Relaxed structures from a DFT study of N on O's site in amorphous Ga-Zn oxide (Ga:Zn = 1:1)

They can include metastable forms and reference structures, such as a clean host or a free molecule. Learned potentials proposed many of the starting structures, and made any amorphous part.

A periodic cell (Ga36NO89Zn36, charge -1), relaxed in HSE06:
162
Lattice="12.6926 0 0 0 12.6926 0 0 0 12.6926" pbc="T T T"
Zn 10.671 2.771 0.126
O 4.309 9.384 0.077
O 5.577 3.017 0.181
O 10.913 7.846 0.166
Ga 7.336 6.742 0.333
O 7.6 12.688 0.271
O 1.987 3.435 0.416
O 11.585 4.731 0.401
O 4.306 12.611 0.397
O 8.68 2.939 0.625
Ga 1.182 1.839 0.78
Ga 2.558 9.219 0.792
Zn 7.266 10.76 0.751
O 8.842 5.83 0.851
O 9.251 10.436 1.081
O 12.158 2.254 1.341
Ga 8.191 1.318 1.363
O 2.257 10.994 1.365
O 11.929 11.784 1.418
O 4.04 5.342 1.545
O 6.092 7.216 1.583
Ga 5.161 8.767 1.554
O 0.641 8.865 1.561
Ga 3.357 12.399 1.928
Ga 5.767 2.989 2.052
Zn 2.792 4.067 2.146
Ga 0.613 10.764 2.103
Ga 10.164 11.665 2.066
O 9.672 0.71 2.228
O 2.076 1.026 2.194
O 3.443 8.336 2.238
O 6.095 10.179 2.231
Zn 12.115 4.224 2.297
Zn 8.702 4.471 2.331
O 6.688 4.519 2.384
O 6.76 1.542 2.493
Ga 5.403 5.845 2.64
Zn 11.128 1.764 2.992
O 4.276 2.971 3.142
O 10.363 3.545 3.105
O 12.295 5.911 3.233
O 1.262 3.863 3.259
Ga 12.593 8.54 3.322
O 10.826 8.275 3.451
O 4.19 12.124 3.585
Zn 6.015 0.314 3.799
Zn 1.565 2.003 3.837
Zn 10.584 6.459 3.936
Ga 2.83 7.849 3.896
N 0.375 10.375 3.875
O 10.236 11.414 3.925
O 8.871 5.574 3.99
O 7.884 8.75 3.982
Ga 6.747 10.123 3.988
O 7.536 11.811 4.027
O 5.604 6.667 4.221
O 12.501 1.177 4.304
Ga 1.098 5.553 4.299
O 2.959 6.043 4.256
Zn 9.657 9.383 4.338
O 1.048 7.676 4.448
Zn 7.511 6.9 4.508
Zn 12.098 11.82 4.597
Zn 10.035 4.145 4.944
Ga 4.4 2.757 4.962
O 3.148 9.289 4.966
Ga 3.894 10.958 5.039
Ga 8.923 11.895 5.219
O 5.756 1.557 5.308
O 2.729 2.105 5.486
Zn 1.314 9.79 5.51
O 5.642 10.512 5.456
Zn 4.401 6.175 5.631
O 0.765 4.731 5.89
O 10.701 2.678 6
O 4.602 4.25 6.031
O 10.622 5.856 5.974
O 9.247 10.258 6.028
Ga 12.122 1.559 6.118
O 2.663 11.539 6.349
O 7.749 6.943 6.433
O 11.84 12.431 6.416
O 8.531 0.385 6.571
Zn 1.886 3.535 6.777
Zn 2.336 0.745 6.882
Ga 6.682 1.5 6.878
O 12.643 9.611 6.895
Zn 12.156 5.463 7.062
Ga 9.344 6.482 7.104
O 4.68 7.277 7.198
O 7.877 2.85 7.324
Zn 9.596 1.949 7.359
O 0.735 1.978 7.362
Zn 6.074 10.71 7.359
Ga 9.386 9.683 7.74
Ga 4.655 4.049 7.85
Zn 6.494 7.075 7.801
Ga 12.215 11.242 7.752
O 6.232 12.673 7.904
O 5.393 2.387 8.113
O 9.87 7.965 8.119
O 0.538 6.652 8.163
Ga 0.539 8.432 8.196
O 2.264 9.13 8.323
Ga 2.842 11.032 8.335
O 2.933 3.949 8.37
Ga 3.943 8.395 8.432
O 4.557 10.162 8.367
O 7.744 10.288 8.428
Zn 8.239 12.194 8.359
O 3.273 0.226 8.541
O 8.902 5.281 8.451
Ga 7.486 4.074 8.635
O 10.578 10.882 8.557
O 10.857 1.432 8.737
O 11.5 4.536 8.742
O 5.948 5.096 8.651
O 0.969 11.49 8.884
Ga 4.918 0.865 9.032
Zn 12.323 2.747 9.048
O 7.121 7.621 9.606
Zn 0.127 5.639 9.75
Ga 9.945 4.454 9.879
Zn 9.105 7.413 9.888
O 12.668 8.931 9.865
O 8.509 0.358 10.04
O 4.118 7.546 10.039
Ga 2.681 3.616 10.207
Zn 11.086 10.036 10.246
O 8.15 3.584 10.256
O 0.851 3.701 10.317
Zn 5.641 6.398 10.299
Ga 10.068 1.312 10.388
Zn 7.323 9.422 10.35
Zn 2.248 0.346 10.538
O 3.359 1.965 10.62
Ga 1.221 10.18 10.591
O 2.844 11.152 10.589
O 5.65 0.643 10.671
O 10.055 6.031 10.85
O 9.432 9.272 10.785
O 10.638 3.032 10.88
O 3.516 5.048 11.004
Zn 2.601 6.913 10.983
Ga 7.192 12.54 11.205
O 6.544 10.801 11.447
O 0.786 6.327 11.458
O 12.385 10.844 11.485
O 1.809 8.781 11.842
Zn 4.476 11.045 11.79
O 6.422 5.569 11.902
O 10.611 0.615 11.979
O 0.974 0.689 12.035
Zn 7.406 3.763 12.035
Zn 4.602 1.537 12.096
Zn 0.655 4.506 12.207
Ga 12.125 12.416 12.331
Zn 0.083 8.001 12.373
Zn 4.614 4.759 12.517
O 7.752 8.437 12.551
Ga 9.495 9.004 12.634
Ga 10.427 6.064 12.654
